Relaxed surfaces of YZr15N13O12 (R3)

Miller indices refer to the conventional cell with roughly a = 14.4 Å, c = 8.8 Å. A slab's termination, or an adsorbate's site, needn't be the most stable one. Unless it was free, the lattice is the bulk crystal's, which may come from another functional.

A (40-41) slab (52 N, 48 O, 4 Y and 60 Zr atoms), relaxed in r2SCAN with the first 75 atoms held:
164
Lattice="14.2867 0 0 6.8738 12.5244 0 0 0 26.3215" pbc="T T F"
N 4.975 2.944 10.847
N 14.026 12.28 10.891
O 0.143 0.235 10.973
O 7.283 6.26 10.994
O 10.229 6.367 11.041
N 15.627 9.725 11.03
O 1.629 2.779 11.06
N 17.379 12.481 11.128
O 8.991 3.222 11.204
N 12.452 2.843 11.277
Zr 5.325 0.942 11.389
Zr 8.73 1.076 11.414
Zr 10.912 4.154 11.44
Y 6.823 4.038 11.628
Zr 7.095 10.503 11.582
Zr 12.421 0.694 11.665
Zr 14.239 4.127 11.686
Zr 12.031 7.466 11.738
Zr 10.465 10.499 11.692
Zr 15.901 7.515 11.834
Zr 8.667 7.69 11.798
Zr 17.612 10.42 11.794
Zr 3.388 3.869 11.872
Zr 5.343 7.211 11.887
Zr 13.728 10.418 11.857
Zr 1.883 0.858 12.065
O 12.583 5.365 12.065
N 15.882 5.407 12.161
O 4.987 5.194 12.289
O 13.962 8.109 12.326
N 17.838 8.299 12.277
N 19.525 11.137 12.42
O 6.817 1.948 12.506
N 6.866 8.585 12.485
O 3.749 1.737 12.697
O 10.335 8.682 12.741
N 8.714 11.352 12.688
N 12.014 11.523 12.749
N 9.035 0.943 13.573
O 10.503 4.089 13.582
N 12.295 1.104 13.739
N 11.983 7.092 13.808
N 14.161 3.904 13.852
O 7.151 4.383 13.934
N 1.475 1.349 13.991
O 8.638 6.927 14.021
O 14.292 10.408 13.955
O 17.237 10.515 14.002
N 3.227 4.105 14.089
N 5.174 6.991 14.239
O 16 7.371 14.166
Zr 12.333 5.09 14.35
Zr 15.738 5.224 14.376
Zr 17.92 8.302 14.401
Zr 7.229 2.127 14.544
Zr 5.143 4.842 14.626
Y 13.832 8.187 14.589
Zr 6.96 8.275 14.648
Zr 10.599 2.123 14.654
Zr 19.039 11.614 14.7
Zr 3.46 2.043 14.756
Zr 13.863 2.042 14.818
Zr 10.396 8.018 14.833
Zr 12.352 11.359 14.848
Zr 8.622 11.663 14.796
Zr 15.675 11.838 14.759
Zr 8.891 5.007 15.026
O 5.305 9.513 15.026
N 8.604 9.555 15.122
N 10.56 12.447 15.239
O 11.996 9.342 15.25
O 20.97 12.257 15.288
N 7.001 0.208 15.446
N 5.373 2.76 15.382
O 13.826 6.096 15.467
N 15.915 5.292 7.695
N 19.118 11.287 7.745
O 17.623 8.323 7.847
N 5.136 5.236 7.929
N 7.006 8.246 7.998
O 14.383 2.115 8.139
O 14.259 8.518 8.121
O 3.277 2.095 8.19
N 10.379 8.367 8.233
O 8.903 11.501 8.166
N 8.75 5.476 8.29
N 12.247 11.225 8.276
O 15.733 11.152 8.327
Zr 3.827 -0.001 8.52
Zr 5.17 9.248 8.482
Y 20.945 12.4 8.521
Zr 3.47 6.312 8.567
Zr 8.594 9.41 8.563
Zr 15.866 3.53 8.662
Zr 14.459 6.407 8.729
Zr 6.734 6.267 8.778
Zr 12.287 9.051 8.753
Zr 14.098 12.388 8.82
Zr 4.891 3.341 8.866
Zr 10.479 6.37 8.924
Zr 17.61 12.056 8.863
Zr 8.879 3.495 9.002
Zr 16.048 9.176 9.017
O 5.61 1.216 9.078
N 8.786 1.329 9.057
Zr 12.706 2.963 9.17
N 10.954 4.101 9.316
O 12.266 0.939 9.394
O 6.94 3.862 9.423
N 14.128 4.422 9.601
N 12.487 6.992 9.567
O 6.641 10.405 9.607
O 3.241 4.475 9.741
N 15.989 7.168 9.806
N 5.008 7.349 9.819
O 17.948 10.149 9.779
N 8.888 9.346 10.645
O 10.4 12.441 10.596
N 12.147 9.504 10.819
O 10.493 0.294 15.696
N 8.83 2.969 15.667
N 12.132 3.164 15.716
O 10.759 5.886 15.658
N 16.088 5.117 16.56
O 17.543 8.331 16.583
N 5.008 5.246 16.651
N 6.968 7.989 16.761
O 14.18 8.651 16.806
O 15.552 11.147 16.835
O 14.435 1.976 16.888
O 3.09 2.066 16.916
N 18.933 11.174 16.887
N 8.484 5.48 16.962
N 10.183 8.281 17.087
Zr 8.461 9.408 17.179
O 8.825 11.594 17.224
Zr 3.798 0.002 17.302
Zr 12.168 8.964 17.39
Zr 5.272 9.108 17.425
Zr 7.126 0.043 17.517
Zr 4.948 3.247 17.51
N 12.184 11.108 17.461
Zr 14.245 6.248 17.59
Y 20.706 12.29 17.57
Zr 15.799 3.513 17.651
Zr 6.494 6.088 17.725
Zr 10.564 6.063 17.658
Zr 16.051 9.101 17.725
Zr 12.414 3.04 17.766
Zr 8.717 3.273 17.761
Zr 17.345 12.2 17.796
Zr 17.591 6.221 17.876
O 5.44 1.244 17.983
N 8.709 1.158 18.101
N 10.604 4.039 18.245
N 12.346 7.024 18.165
O 12.08 1.042 18.316
N 14.008 4.291 18.336
O 6.796 10.19 18.294
O 6.715 3.922 18.361
N 15.873 7.227 18.528
N 4.999 7.287 18.544
O 3.352 4.184 18.6
O 17.02 10.458 18.838

A (40-41) slab (52 N, 48 O, 4 Y and 60 Zr atoms), relaxed in r2SCAN with the first 66 atoms held:
164
Lattice="14.2867 0 0 6.8738 12.5244 0 0 0 27.5639" pbc="T T F"
Y 6.823 4.038 11.628
Zr 7.095 10.503 11.582
Zr 12.421 0.694 11.665
Zr 14.239 4.127 11.686
Zr 12.031 7.466 11.738
Zr 10.465 10.499 11.692
Zr 15.901 7.515 11.834
Zr 8.667 7.69 11.798
Zr 17.612 10.42 11.794
Zr 3.388 3.869 11.872
Zr 5.343 7.211 11.887
Zr 13.728 10.418 11.857
Zr 1.883 0.858 12.065
O 12.583 5.365 12.065
N 15.882 5.407 12.161
O 4.987 5.194 12.289
O 13.962 8.109 12.326
N 17.838 8.299 12.277
N 19.525 11.137 12.42
O 6.817 1.948 12.506
N 6.866 8.585 12.485
O 3.749 1.737 12.697
O 10.335 8.682 12.741
N 8.714 11.352 12.688
N 12.014 11.523 12.749
N 9.035 0.943 13.573
O 10.503 4.089 13.582
N 12.295 1.104 13.739
N 11.983 7.092 13.808
N 14.161 3.904 13.852
O 7.151 4.383 13.934
N 1.475 1.349 13.991
O 8.638 6.927 14.021
O 14.292 10.408 13.955
O 17.237 10.515 14.002
N 3.227 4.105 14.089
N 5.174 6.991 14.239
O 16 7.371 14.166
Zr 12.333 5.09 14.35
Zr 15.738 5.224 14.376
Zr 17.92 8.302 14.401
Zr 7.229 2.127 14.544
Zr 5.143 4.842 14.626
Y 13.832 8.187 14.589
Zr 6.96 8.275 14.648
Zr 10.599 2.123 14.654
Zr 19.039 11.614 14.7
Zr 3.46 2.043 14.756
Zr 13.863 2.042 14.818
Zr 10.396 8.018 14.833
Zr 12.352 11.359 14.848
Zr 8.622 11.663 14.796
Zr 15.675 11.838 14.759
Zr 8.891 5.007 15.026
O 5.305 9.513 15.026
N 8.604 9.555 15.122
N 10.56 12.447 15.239
O 11.996 9.342 15.25
O 20.97 12.257 15.288
N 7.001 0.208 15.446
N 5.373 2.76 15.382
O 13.826 6.096 15.467
N 8.849 2.975 15.649
O 10.469 0.306 15.702
N 12.148 3.147 15.71
O 10.758 5.885 15.658
N 15.902 5.282 7.657
N 19.118 11.293 7.705
O 17.608 8.333 7.836
N 5.074 5.235 7.903
N 7.02 8.196 8.002
O 14.35 2.138 8.15
O 14.201 8.527 8.133
O 8.937 11.516 8.129
N 10.378 8.303 8.184
O 3.208 2.103 8.253
O 15.693 11.136 8.281
N 12.249 11.219 8.291
O 5.743 1.353 8.432
Zr 19.408 9.356 8.414
Zr 3.825 0.048 8.486
Zr 17.676 6.29 8.514
Y 20.936 12.426 8.548
Zr 8.587 9.41 8.561
Zr 15.847 3.527 8.694
Zr 14.481 6.39 8.675
Zr 12.279 9.139 8.716
Zr 14.041 12.39 8.727
Zr 4.905 3.31 8.796
N 8.954 1.223 8.888
Zr 6.496 6.375 8.893
Zr 17.561 12.096 8.858
Zr 8.949 3.17 9.043
N 10.814 4.178 8.995
Zr 10.721 6.412 8.977
Zr 16.028 9.2 9.033
Zr 12.652 3.001 9.101
O 7.173 4.088 9.204
O 12.224 0.971 9.321
N 12.466 6.943 9.512
N 14.095 4.444 9.56
O 6.654 10.404 9.559
O 3.213 4.463 9.726
O 17.931 10.16 9.733
N 15.959 7.168 9.765
N 4.957 7.304 9.79
O 10.482 12.466 10.52
N 8.903 9.327 10.598
N 5.056 2.893 10.78
N 12.154 9.473 10.776
N 13.984 12.335 10.793
O 14.416 0.265 10.939
O 7.327 6.258 10.959
O 10.223 6.308 11.011
N 15.621 9.76 11.031
O 1.593 2.764 11.125
O 9.051 3.13 11.123
N 17.364 12.491 11.093
N 12.363 2.876 11.175
Zr 8.764 0.997 11.53
Zr 10.905 4.219 11.529
Zr 5.331 0.911 11.558
N 16.099 5.13 16.493
O 17.653 8.178 16.502
N 5.025 5.24 16.615
N 6.933 7.986 16.714
O 14.244 8.537 16.686
O 15.666 11.107 16.736
O 14.471 1.985 16.821
O 3.072 2.093 16.828
N 18.955 11.218 16.802
N 8.449 5.48 16.894
N 12.076 11.201 17.037
N 10.138 8.259 17.111
Zr 8.453 9.396 17.189
O 8.783 11.588 17.153
Zr 3.787 0.015 17.287
Zr 5.208 9.103 17.405
Zr 4.953 3.216 17.556
Zr 15.838 3.537 17.631
Zr 14.269 6.269 17.602
Zr 12.507 9.121 17.592
Y 20.716 12.275 17.569
Zr 6.489 6.078 17.715
Zr 10.593 6.167 17.666
Zr 13.969 12.236 17.696
Zr 12.403 3.073 17.802
Zr 8.716 3.201 17.778
Zr 17.567 6.415 17.766
Zr 17.347 12.243 17.807
N 8.694 1.098 18.075
O 5.387 1.19 18.056
N 12.381 7.031 18.135
Zr 15.657 9.358 18.126
N 10.59 4.044 18.223
O 12.111 1.067 18.312
N 14.031 4.279 18.325
O 6.766 10.179 18.285
O 6.728 3.908 18.357
O 3.37 4.128 18.548
N 5.014 7.297 18.544
N 15.846 7.259 18.532
N 13.917 10.26 18.705
O 17.159 10.542 18.84

A (11-20) slab (26 N, 24 O, 2 Y and 30 Zr atoms), relaxed in r2SCAN with the first 31 atoms held:
82
Lattice="8.6659 0 0 -2.8886 8.4026 0 0 0 28.7154" pbc="T T F"
O 5.214 1.514 11.587
O 4.842 7.212 11.583
Zr 0.181 3.08 11.747
N 5.046 4.226 13.018
O 2.325 6.094 12.964
O 7.731 2.151 13.246
Zr 0.179 5.985 13.159
N 6.151 0 13.379
Y 8.436 0 13.379
Zr 2.942 4.127 13.376
O -1.9 6.391 13.509
O 3.439 1.959 13.649
Zr 5.661 2.024 13.676
N 0.743 4.141 13.789
Zr 5.599 5.231 14.927
O 0.55 7.19 14.941
Zr 2.772 7.133 14.984
O 0.989 1.118 15.056
N 6.401 3.315 15.344
N 3.513 5.044 15.268
O 4.842 7.443 15.309
Zr -0.178 2.926 15.352
O 5.214 0.795 15.587
Zr 3.068 1.018 15.583
N 0.624 4.245 16.803
N 6.52 5.978 16.761
N 3.631 2.485 16.866
Zr -2.708 8.276 16.863
Zr 0.053 6.342 16.955
Zr 5.83 2.135 17.084
Zr 2.71 4.447 17.136
O 4.111 5.579 7.656
O 6.391 2.901 7.771
Zr 2.618 1.066 7.877
O 1.923 3.218 7.915
N 0.721 7.64 8.012
N 0.657 0.812 8.088
Zr -0.191 2.798 8.143
O -0.519 4.853 8.273
Zr 5.95 5.062 8.332
Zr 2.707 7.016 8.266
N 6.404 0.013 9.5
N 3.567 1.777 9.521
Zr 3.012 3.985 9.527
Zr 5.752 2.066 9.638
Zr -0.023 6.309 9.624
N -2.132 6.616 9.552
N 2.137 5.911 9.808
Zr 8.504 0.088 9.893
N -0.764 2.321 9.992
N 5.127 4.155 9.953
N 2.257 3.354 11.379
N -0.612 5.009 11.38
Zr 3.048 1.369 11.516
O 0.564 7.655 11.503
O 1.005 0.851 11.552
Zr 5.97 5.416 11.587
Zr 2.753 7.662 11.582
N 7.896 1.738 17.053
N 2.175 6.617 17.128
N 2.283 0.005 17.266
N 5.172 0.82 18.721
Zr 5.891 5.537 18.71
N 5.144 7.548 18.65
O 6.328 3.443 18.76
O -0.567 5.64 18.811
O 1.943 3.049 18.909
Zr -0.112 3.441 18.933
O 3.814 5.098 18.867
Zr 3.06 1.243 19.01
Zr 3.033 7.283 19.096
O -0.565 1.775 19.997
N -0.727 8.366 20.323
Zr 5.991 1.718 20.373
O 1.845 6.318 20.409
Zr 5.751 8.24 20.469
O 4.049 2.461 20.653
Y 2.555 4.182 20.654
O 6.302 6.126 20.7
Zr -0.2 6.213 20.69
N 0.316 4.22 20.834
N 3.697 8.294 20.952

A (0001) slab (52 N, 48 O, 4 Y and 60 Zr atoms), relaxed in r2SCAN with the first 76 atoms held:
164
Lattice="14.5537 0 0 7.2768 12.6039 0 0 0 25.8898" pbc="T T F"
N 11.117 6.002 10.742
N 18.351 6.627 10.742
N 14.193 12.579 10.742
N 3.891 0.002 10.859
O 5.485 2.687 10.91
O 9.484 3.406 10.91
N 12.607 3.368 10.859
O 6.862 6.51 10.91
N 5.333 9.234 10.859
Y 14.554 8.403 11.244
Zr 16.527 5.477 11.295
Zr 11.033 8.157 11.295
Zr 16.101 11.574 11.295
Zr 7.574 2.177 11.357
Zr 5.375 4.956 11.357
Zr 8.881 5.471 11.357
Zr 3.576 2.06 11.526
Zr 10.982 2.067 11.526
Zr 7.273 8.477 11.526
Zr 14.333 2.417 11.653
Zr 12.922 5.322 11.654
Zr 18.037 8.529 11.654
Zr 19.847 11.205 11.653
Zr 12.702 11.356 11.654
Zr 9.48 11.586 11.653
N 7.277 4.201 11.847
O 12.723 0.746 12.024
O 1.561 1.213 12.024
O 7.546 10.645 12.024
N 9.241 0.886 12.097
N 3.424 4.157 12.097
N 9.166 7.56 12.097
N 14.963 4.262 12.216
N 10.763 10.118 12.216
N 17.935 10.827 12.216
O 16.231 7.285 12.463
O 12.747 7.509 12.463
O 14.683 10.414 12.463
O 7.143 2.05 13.427
O 9.206 5.161 13.427
O 5.481 5.392 13.427
N 3.84 1.8 13.631
N 11.074 2.426 13.631
N 6.916 8.378 13.631
N 12.61 5.032 13.748
N 18.444 8.404 13.748
N 12.607 11.771 13.748
O 14.139 2.309 13.798
O 20.038 11.09 13.798
O 9.484 11.809 13.798
Y 7.277 4.201 14.133
Zr 12.652 0.755 14.245
Zr 1.604 1.269 14.245
Zr 9.25 1.275 14.184
Zr 3.756 3.956 14.184
Zr 8.824 7.373 14.184
Zr 7.574 10.58 14.245
Zr 14.55 4.276 14.415
Zr 10.982 10.469 14.415
Zr 18.129 10.463 14.415
Zr 5.645 1.121 14.543
Zr 10.761 4.328 14.543
Zr 12.57 7.003 14.541
Zr 5.425 7.155 14.543
Zr 16.757 7.385 14.541
Zr 14.333 10.82 14.541
N 0 0 14.736
O 14.823 6.444 14.913
O 12.723 9.148 14.913
O 16.115 9.615 14.913
N 16.442 3.359 14.986
N 9.241 9.289 14.986
N 17.977 12.56 14.986
N 7.686 0.061 15.105
N 3.486 5.917 15.105
N 10.658 6.626 15.105
O 12.7 1.012 7.64
O 1.803 1.1 7.64
O 7.328 10.492 7.64
O 12.651 7.024 7.933
O 16.699 7.444 7.933
O 14.312 10.74 7.933
N 14.299 4.185 7.958
N 18.333 10.29 7.958
N 11.029 10.732 7.958
N 5.348 0.88 8.062
N 11.118 4.192 8.062
N 5.365 7.533 8.062
Y 0 0 8.274
Zr 15.949 3.078 8.499
Zr 14.872 6.347 8.496
Zr 12.614 9.155 8.496
Zr 16.175 9.706 8.496
Zr 9.245 9.856 8.499
Zr 18.467 12.273 8.499
Zr 3.481 0.153 8.637
Zr 12.681 2.938 8.637
Zr 5.669 9.513 8.637
Zr 7.15 0.007 8.729
Zr 10.973 6.188 8.729
Zr 3.708 6.409 8.729
Zr 5.245 2.743 8.874
Zr 9.556 3.17 8.874
Zr 7.03 6.69 8.874
N 14.554 8.403 8.963
O 7.605 2.24 9.088
O 5.415 4.898 9.088
O 8.811 5.466 9.088
N 16.578 5.049 9.237
N 10.637 8.326 9.237
N 16.446 11.833 9.237
N 10.774 1.684 9.369
N 3.349 2.431 9.369
N 7.708 8.488 9.369
O 14.66 1.951 9.615
O 8.913 11.537 9.615
O 20.088 11.72 9.615
O 14.44 6.251 10.525
O 16.473 9.38 10.525
O 12.747 9.576 10.525
O 8.947 3.08 15.346
O 5.471 3.316 15.346
O 7.413 6.208 15.346
O 1.944 1.014 16.284
O 12.703 1.176 16.284
O 7.183 10.413 16.284
N 14.175 4.239 16.508
N 18.349 10.156 16.508
N 11.137 10.813 16.508
N 5.385 0.783 16.606
N 11.183 4.272 16.606
O 12.776 6.887 16.648
N 5.263 7.548 16.606
O 16.755 7.621 16.648
O 14.13 10.7 16.648
Y 0 0 17.122
Zr 7.426 0.129 17.118
Zr 3.676 6.108 17.118
Zr 10.729 6.366 17.118
Zr 14.923 6.428 17.094
Zr 12.659 9.07 17.094
Zr 16.079 9.71 17.094
Zr 16.019 3.252 17.169
Zr 9.361 9.709 17.169
Zr 18.281 12.247 17.169
Zr 3.392 0.254 17.377
Zr 5.39 2.831 17.391
Zr 12.637 2.81 17.377
Zr 9.407 3.252 17.391
Zr 7.034 6.52 17.391
Zr 5.801 9.539 17.377
O 7.488 2.197 17.751
O 5.435 5.021 17.751
N 16.487 5.191 17.802
O 8.907 5.387 17.751
N 10.805 8.334 17.802
N 16.368 11.683 17.802
N 14.554 8.403 17.857
N 10.771 1.947 18.005
N 3.577 2.302 18.005
N 7.482 8.355 18.005
O 14.513 2.085 18.083
O 20.045 11.526 18.083
O 9.103 11.596 18.083

A (10-11) slab (26 N, 24 O, 2 Y and 30 Zr atoms), relaxed in r2SCAN with the first 35 atoms held:
82
Lattice="8.8852 0 0 -3.034 8.3512 0 0 0 28.3109" pbc="T T F"
O 6.455 6.083 11.439
N 3.925 2.214 11.499
Zr 2.911 4.148 11.62
N 1.98 6.117 11.571
O -0.523 2.176 11.716
O 2.224 0.025 11.843
Zr 6.031 1.997 11.755
N -0.5 5.363 13.119
Zr 3.026 7.016 13.184
Zr 3.283 1.23 13.27
O 1.823 3.072 13.259
N 3.934 4.986 13.298
N 6.438 3.287 13.409
Zr 6.03 5.379 13.357
N 5.211 0.649 13.52
Zr -0.326 3.375 13.486
O 5.116 7.527 13.489
O 2.265 0.042 14.791
N 2.04 6.335 14.931
O 3.879 2.413 14.973
O 8.151 1.673 15.055
Zr 5.939 2.026 15.126
Zr 2.554 4.163 15.052
Zr -0.129 6.272 15.129
N 6.592 6.016 15.317
O 0.263 4.222 15.38
Zr 5.886 8.017 15.432
Zr 3.041 1.026 16.626
N 2 2.854 16.603
N 6.529 3.33 16.712
O 3.64 4.962 16.686
N 5.258 0.789 16.784
Zr -0.074 2.69 16.918
Zr 2.527 7.045 16.87
N 4.681 7.395 16.941
O -1.599 7.491 7.405
N -0.78 2.304 7.85
O 5.3 4.36 7.775
Zr 8.641 0.205 8.005
O 2.094 5.848 7.968
Zr 5.966 2.318 8.134
Zr 0.119 6.602 8.116
O 6.346 0.256 8.181
N 3.804 2.103 8.233
Zr 3.195 4.063 8.367
N 5.116 7.161 9.37
N -0.63 5.273 9.488
Zr 6.072 5.293 9.464
O 0.777 0.998 9.594
Zr 2.98 7.106 9.637
N 0.736 7.723 9.59
Zr -0.226 3.035 9.654
N 1.888 3.394 9.846
Zr 2.853 1.356 9.864
N 6.407 3.093 9.965
O 3.985 4.993 10.023
O 6.563 0.026 11.247
Zr -0.088 6.44 11.281
Y 5.788 8.247 11.364
Zr 5.664 5.261 17.042
O 0.941 0.606 17.144
N 0.293 7.057 17.082
Zr 5.815 2.058 18.424
Y 2.75 3.909 18.503
O 0.478 4.078 18.542
O 3.432 1.718 18.551
N 7.871 1.8 18.672
N -2.14 6.182 18.679
O 2.294 6.215 18.813
Zr -0.017 6.119 18.937
Zr 5.7 8.19 18.886
O 4.998 3.997 19.007
Zr 0.082 2.836 20.209
N 0.956 0.765 20.316
N 5.402 0.982 20.256
Zr 5.994 5.203 20.284
Zr 2.957 1.094 20.385
O 4.63 6.904 20.402
N 0.432 7.33 20.522
Zr 2.508 7.443 20.499
O 2.183 3.126 20.557
N -1.241 4.259 20.862
